Relaxed point defects in Mg2SnGeN4 (Pmn21)

Each is one defect in a periodic cell, named by the atoms that it adds and removes. Nearby atoms may have rearranged, and its site needn't be the most stable one. Unless it was free, the lattice is the bulk crystal's, which may come from another functional.

One interstitial P atom (Ge8Mg16N32PSn8, charge +4, atomic moments summing to 0.7 μB), loosely relaxed in r2SCAN:
65
Lattice="6.5318 5.8556 -5.3288 6.5318 -5.8556 -5.3288 -6.5318 5.8556 -5.3288" pbc="T T T"
Mg 4.928 4.842 -13.343
Ge 3.264 7.795 -13.15
N 3.299 3.725 -12.752
N 4.791 6.814 -12.685
N 6.587 3.921 -12.554
Mg 11.485 0.721 -10.91
Mg 8.196 0.944 -10.662
Mg 1.621 0.967 -10.658
Mg 4.927 1.01 -10.662
Sn 3.332 3.795 -10.699
Ge 6.507 3.888 -10.696
Mg 1.651 6.846 -10.687
Mg 4.873 6.767 -10.561
N -0.153 2.204 -10.198
N 6.612 2.11 -10.094
N 1.598 4.849 -10.13
N 5.009 4.794 -10.075
N 0.041 7.936 -10.068
N 3.247 1.913 -9.889
N 10.141 2.113 -9.871
N 3.268 7.811 -9.947
Mg 1.602 -0.957 -8.111
Mg 8.278 -0.963 -8.065
Mg 4.918 -0.929 -8.084
Ge 3.285 7.778 -8.099
Ge 3.298 1.931 -8.021
Sn 6.53 2.014 -8.025
Mg 4.914 4.816 -8.027
Mg 1.696 4.885 -8.015
Ge -3.234 7.809 -8.013
Sn 0.047 7.876 -7.996
Mg -1.624 4.939 -7.784
N 3.286 -2.103 -7.576
N 4.847 6.863 -7.572
N 8.271 1.004 -7.467
N 6.579 -1.912 -7.412
N 1.805 0.951 -7.369
N 4.824 0.991 -7.385
Sn 0.058 1.966 -7.445
N -3.238 3.734 -7.39
N 3.279 3.702 -7.436
N -1.696 6.903 -7.416
N 1.8 6.887 -7.394
N 6.545 3.886 -7.237
N 0.064 3.975 -7.219
Sn 3.018 -1.917 -5.604
Ge 6.761 -1.862 -5.619
Sn 3.293 3.768 -5.372
Ge 6.547 3.85 -5.377
Mg 1.704 0.939 -5.254
Mg 4.942 1.005 -5.307
Sn -3.255 3.873 -5.305
Ge 0.052 4.01 -5.336
N 0.028 2.142 -4.917
N 4.999 -1.368 -4.75
N -5.017 4.845 -4.817
N 1.622 4.847 -4.771
N 5.011 4.764 -4.764
N -1.509 4.878 -4.801
N 1.487 -1.021 -4.69
N 3.307 1.895 -4.547
P 5.054 -2.96 -4.195
Sn 0.045 1.999 -2.805
Mg 1.647 -0.978 -2.6
N 1.731 1.048 -2.094

One interstitial F atom (FGe8Mg16N32Sn8, charge +1), loosely relaxed in r2SCAN:
65
Lattice="6.5318 5.8556 -5.3288 6.5318 -5.8556 -5.3288 -6.5318 5.8556 -5.3288" pbc="T T T"
Mg 4.963 4.882 -13.313
Ge 3.298 7.827 -13.339
N 3.35 3.691 -12.883
N 4.798 6.863 -12.702
N 6.583 3.911 -12.555
N 1.119 4.51 -11.334
Sn 3.222 3.772 -10.814
Mg 11.401 0.885 -10.663
Ge 6.488 3.888 -10.689
Mg 1.64 6.738 -10.703
Ge 0.028 9.721 -10.676
Mg 1.628 0.93 -10.619
Mg 4.902 0.969 -10.617
Mg 8.157 0.993 -10.574
Mg 4.887 6.8 -10.612
N 6.517 2.117 -10.065
N 4.933 4.782 -10.128
N 0.031 7.917 -10.078
N -0.048 2.001 -10.013
N 9.83 1.932 -9.881
N 3.228 1.959 -9.877
N 3.255 7.786 -9.885
F 2.277 5.262 -9.446
Mg 1.683 -0.992 -7.995
Mg 4.934 -0.945 -7.98
Mg 8.279 -0.916 -8.044
Ge 3.282 1.955 -7.995
Sn 6.546 2.041 -7.999
Mg 4.868 4.854 -8.024
Ge -3.206 7.74 -8.039
Ge 3.288 7.806 -8.017
Sn 0.037 7.868 -7.994
Sn 0.012 1.965 -7.924
Mg -1.644 4.88 -7.928
Mg 1.734 4.926 -7.619
N 8.294 1.057 -7.459
N 3.342 -2.116 -7.406
N 1.76 0.992 -7.405
N 4.823 1.015 -7.424
N -3.249 3.74 -7.39
N -1.683 6.858 -7.379
N 4.842 6.877 -7.427
N 3.312 3.689 -7.321
N 1.766 6.949 -7.305
N 0.021 3.901 -7.241
N 6.527 3.927 -7.216
N 6.64 -1.916 -7.138
Sn 3.143 -2.05 -5.343
Mg 1.634 0.934 -5.325
Mg 4.933 0.933 -5.343
Sn -3.251 3.814 -5.321
Sn 3.33 3.756 -5.261
Ge 0.014 3.893 -5.345
Ge 6.213 -2.144 -5.221
N 1.571 4.814 -4.797
N 1.466 -1.03 -4.712
N 4.865 -1.047 -4.696
N 0.017 2.111 -4.738
N -4.982 4.804 -4.738
N -1.505 4.818 -4.729
N 5.038 4.79 -4.723
N 3.286 1.837 -4.567
Sn 0.077 1.958 -2.671
Mg 1.646 -0.99 -2.625
N 1.786 1.002 -2.042

One interstitial F atom (FGe20Mg40N80Sn20, charge -1), relaxed in r2SCAN:
161
Lattice="-13.0637 0 0 -6.5318 -5.8556 10.6576 -6.5318 11.7113 5.3288" pbc="T T T"
Sn -13.062 1.997 2.649
Ge -9.799 1.953 2.628
Sn -6.531 2.028 2.644
Ge -3.262 1.953 2.628
Mg -14.63 4.934 2.613
Mg -11.499 4.935 2.612
Mg -14.707 -0.974 2.665
Mg -11.42 -0.975 2.665
Mg -8.173 -0.962 2.675
Mg -4.89 -0.962 2.675
Mg -8.187 4.891 2.66
Mg -4.877 4.891 2.66
N -14.806 1.007 3.24
N -11.318 1.007 3.241
N -9.828 3.746 3.212
N -3.235 3.746 3.212
N -8.245 6.886 3.237
N -4.818 6.886 3.237
N -8.26 1.033 3.25
N -4.801 1.033 3.251
N -14.857 6.942 3.323
N -11.27 6.941 3.321
N -6.532 3.929 3.418
N -13.063 3.851 3.472
Sn -16.333 -2.019 5.322
Sn -9.795 -2.019 5.322
Ge -13.064 -1.949 5.29
Ge -6.532 -1.944 5.31
Mg -14.691 0.97 5.331
Mg -11.435 0.971 5.332
Mg -8.156 0.977 5.341
Mg -4.907 0.977 5.342
Sn -16.316 3.834 5.29
Sn -9.811 3.834 5.29
Ge -13.063 3.88 5.319
Ge -6.532 3.906 5.294
Mg -17.967 6.825 5.323
Mg -8.16 6.825 5.323
Sn -16.329 9.69 5.31
Ge -13.065 9.749 5.302
Sn -9.8 9.69 5.31
Ge -6.533 9.758 5.294
Mg -14.7 6.825 5.362
Mg -11.428 6.824 5.361
N -14.594 -1.022 5.898
N -11.534 -1.022 5.899
N -8.066 -1.018 5.92
N -4.999 -1.018 5.92
N -13.063 2.097 5.933
N -6.531 2.127 5.91
N -18.055 4.832 5.891
N -14.593 4.824 5.924
N -11.534 4.823 5.925
N -8.072 4.833 5.891
N -13.064 7.971 5.922
N -6.532 7.973 5.893
N -18.065 10.682 5.907
N -14.596 10.677 5.917
N -11.533 10.677 5.917
N -8.063 10.682 5.906
N -16.328 1.938 6.093
N -9.798 1.938 6.093
N -16.343 7.798 6.105
N -9.785 7.798 6.104
Ge -16.323 -3.921 7.939
Ge -9.805 -3.92 7.938
Sn -13.064 -3.835 7.972
Sn -6.532 -3.841 7.958
Mg -17.947 -0.97 8.022
Mg -14.696 -0.968 7.985
Mg -11.433 -0.968 7.985
Mg -8.182 -0.97 8.022
Ge -16.335 1.953 7.969
Sn -13.063 2.01 7.998
Ge -9.791 1.953 7.969
Sn -6.531 2.04 7.993
Mg -17.948 4.891 7.982
Mg -14.703 4.879 8.006
Mg -11.423 4.879 8.007
Mg -8.178 4.89 7.981
Ge -16.331 7.814 7.97
Ge -9.794 7.814 7.97
Sn -19.594 7.878 7.966
Sn -13.062 7.887 7.99
N -16.303 -2.141 8.514
N -9.826 -2.141 8.514
N -17.867 1.033 8.585
N -14.805 1.017 8.579
N -11.321 1.017 8.579
N -8.258 1.032 8.587
N -16.331 3.736 8.573
N -9.793 3.736 8.573
N -17.864 6.882 8.564
N -14.797 6.879 8.567
N -11.328 6.879 8.568
N -8.26 6.881 8.563
N -16.326 9.595 8.577
N -9.8 9.595 8.576
N -6.532 -1.953 8.722
N -13.064 -1.938 8.749
N -19.595 3.955 8.738
N -19.595 9.775 8.748
N -13.063 3.915 8.758
N -13.063 9.788 8.767
Sn -16.288 -2.082 10.593
Sn -9.842 -2.082 10.593
Ge -19.597 -1.976 10.599
Ge -13.065 -1.957 10.624
Sn -16.34 3.824 10.65
Ge -19.595 3.947 10.616
Ge -13.063 3.896 10.628
Mg -21.222 6.832 10.647
Mg -17.969 6.833 10.647
Mg -17.966 -4.897 10.654
Mg -14.68 -4.911 10.653
Mg -11.449 -4.911 10.652
Mg -8.162 -4.897 10.654
Mg -18.004 0.943 10.706
Mg -8.12 0.941 10.71
Mg -14.707 0.959 10.671
Mg -11.419 0.959 10.671
Sn -9.787 3.823 10.65
Mg -14.69 6.816 10.652
Mg -11.436 6.815 10.652
N -17.989 -1.108 11.123
N -8.14 -1.109 11.123
N -19.595 -3.76 11.225
N -13.064 -3.746 11.221
N -14.595 -1.04 11.226
N -11.534 -1.04 11.226
N -13.063 2.109 11.219
N -19.594 2.205 11.217
N -14.596 4.827 11.23
N -11.531 4.826 11.23
N -21.138 4.861 11.228
N -18.052 4.861 11.227
N -19.595 7.979 11.223
N -13.063 7.971 11.212
N -16.313 -3.965 11.413
N -9.816 -3.965 11.413
N -16.341 1.93 11.439
N -9.785 1.929 11.439
N -22.863 7.781 11.398
N -16.327 7.782 11.397
F -19.599 0.031 12.493
Ge -22.874 1.969 13.321
Sn -19.595 2.001 13.313
Ge -16.317 1.969 13.32
Sn -13.063 2.027 13.298
Mg -21.232 4.876 13.319
Mg -17.96 4.877 13.318
Mg -14.696 4.893 13.318
Mg -11.432 4.893 13.318
N -22.881 3.767 13.894
N -16.311 3.767 13.894
N -24.393 6.879 13.888
N -21.324 6.87 13.89
N -17.867 6.87 13.889
N -14.798 6.879 13.888
N -19.596 3.93 14.095
N -13.064 3.927 14.079

One interstitial F atom (FGe20Mg40N80Sn20, atomic moments summing to 0.7 μB), loosely relaxed in r2SCAN:
161
Lattice="-13.0637 0 0 -6.5318 -5.8556 10.6576 -6.5318 11.7113 5.3288" pbc="T T T"
Ge -9.803 1.943 2.624
Ge -3.262 1.942 2.622
Sn -13.063 1.982 2.642
Sn -6.532 2.02 2.639
Mg -14.63 4.941 2.603
Mg -11.498 4.943 2.605
Mg -14.707 -0.979 2.665
Mg -11.42 -0.979 2.666
Mg -8.173 -0.964 2.675
Mg -4.89 -0.964 2.675
Mg -8.189 4.894 2.658
Mg -4.875 4.893 2.655
N -14.806 1.006 3.242
N -11.321 1.006 3.243
N -9.835 3.741 3.217
N -3.229 3.739 3.217
N -8.246 6.887 3.234
N -4.815 6.886 3.233
N -8.263 1.034 3.251
N -4.801 1.034 3.251
N -14.856 6.939 3.322
N -11.27 6.942 3.321
N -6.531 3.925 3.416
N -13.065 3.842 3.474
Sn -16.334 -2.022 5.32
Ge -13.064 -1.952 5.29
Sn -9.795 -2.022 5.32
Ge -6.532 -1.946 5.308
Mg -14.692 0.963 5.334
Mg -11.435 0.963 5.335
Mg -8.156 0.971 5.342
Mg -4.907 0.972 5.342
Sn -16.315 3.827 5.299
Sn -9.808 3.828 5.3
Ge -13.062 3.871 5.33
Ge -6.53 3.901 5.295
Mg -17.965 6.824 5.322
Mg -8.159 6.824 5.323
Sn -16.329 9.69 5.312
Sn -9.799 9.692 5.314
Ge -13.064 9.752 5.305
Ge -6.531 9.758 5.296
Mg -14.697 6.822 5.365
Mg -11.425 6.822 5.365
N -14.595 -1.026 5.898
N -11.534 -1.027 5.897
N -8.066 -1.021 5.916
N -4.999 -1.021 5.917
N -13.064 2.091 5.933
N -6.532 2.124 5.907
N -18.053 4.829 5.885
N -14.592 4.819 5.919
N -11.533 4.819 5.92
N -8.071 4.83 5.885
N -13.063 7.971 5.918
N -6.53 7.971 5.891
N -18.064 10.68 5.907
N -14.596 10.677 5.917
N -11.533 10.677 5.917
N -8.061 10.681 5.907
N -16.329 1.933 6.094
N -9.799 1.933 6.095
N -16.342 7.795 6.103
N -9.784 7.797 6.103
Ge -16.325 -3.923 7.936
Ge -9.805 -3.923 7.935
Sn -13.066 -3.836 7.969
Sn -6.533 -3.843 7.952
Mg -17.95 -0.969 8.015
Mg -14.697 -0.968 7.981
Mg -11.434 -0.969 7.981
Mg -8.182 -0.971 8.016
Ge -16.335 1.95 7.97
Ge -9.791 1.949 7.97
Sn -13.064 2.004 8
Sn -6.532 2.037 7.988
Mg -17.948 4.891 7.977
Mg -14.701 4.879 8.006
Mg -11.424 4.879 8.005
Mg -8.177 4.892 7.977
Ge -16.329 7.812 7.971
Ge -9.793 7.812 7.969
Sn -19.593 7.877 7.966
Sn -13.061 7.887 7.99
N -16.306 -2.141 8.516
N -9.826 -2.142 8.512
N -17.87 1.032 8.585
N -14.807 1.015 8.581
N -11.321 1.014 8.58
N -8.257 1.03 8.586
N -16.332 3.735 8.568
N -9.793 3.734 8.568
N -17.863 6.879 8.561
N -14.795 6.876 8.563
N -11.328 6.876 8.564
N -8.26 6.88 8.561
N -16.325 9.593 8.573
N -9.801 9.593 8.574
N -6.533 -1.955 8.723
N -19.595 3.953 8.733
N -19.596 9.774 8.748
N -13.067 -1.938 8.75
N -13.063 3.91 8.755
N -13.064 9.788 8.764
Mg -17.966 -4.902 10.649
Mg -14.68 -4.913 10.65
Mg -11.449 -4.913 10.649
Mg -8.162 -4.901 10.649
Sn -16.288 -2.087 10.591
Sn -9.842 -2.088 10.588
Ge -19.595 -1.984 10.598
Ge -13.065 -1.962 10.624
Sn -16.34 3.829 10.644
Sn -9.788 3.828 10.643
Ge -13.065 3.896 10.623
Ge -19.596 3.956 10.608
Mg -21.222 6.834 10.644
Mg -17.969 6.834 10.645
Mg -14.69 6.815 10.648
Mg -11.437 6.815 10.648
Mg -18.006 0.929 10.698
Mg -14.71 0.95 10.668
Mg -11.42 0.95 10.667
Mg -8.122 0.928 10.698
N -17.99 -1.113 11.126
N -8.14 -1.115 11.122
N -19.595 -3.765 11.224
N -13.065 -3.749 11.222
N -14.597 -1.046 11.228
N -11.533 -1.046 11.226
N -13.066 2.107 11.222
N -19.596 2.21 11.223
N -14.597 4.822 11.229
N -11.532 4.822 11.228
N -21.139 4.858 11.227
N -18.053 4.858 11.227
N -19.596 7.976 11.222
N -13.064 7.969 11.208
N -16.315 -3.967 11.413
N -9.814 -3.968 11.411
N -16.349 1.931 11.44
N -9.782 1.931 11.439
N -22.864 7.779 11.396
N -16.327 7.778 11.396
F -19.598 0.036 12.493
Ge -22.872 1.974 13.323
Sn -19.595 2.007 13.324
Ge -16.316 1.976 13.325
Sn -13.062 2.029 13.303
Mg -21.232 4.881 13.318
Mg -17.959 4.883 13.318
Mg -14.696 4.896 13.317
Mg -11.432 4.896 13.316
N -22.879 3.768 13.895
N -16.312 3.77 13.896
N -24.395 6.879 13.886
N -21.326 6.871 13.889
N -17.868 6.872 13.889
N -14.798 6.88 13.886
N -19.595 3.932 14.095
N -13.063 3.927 14.08
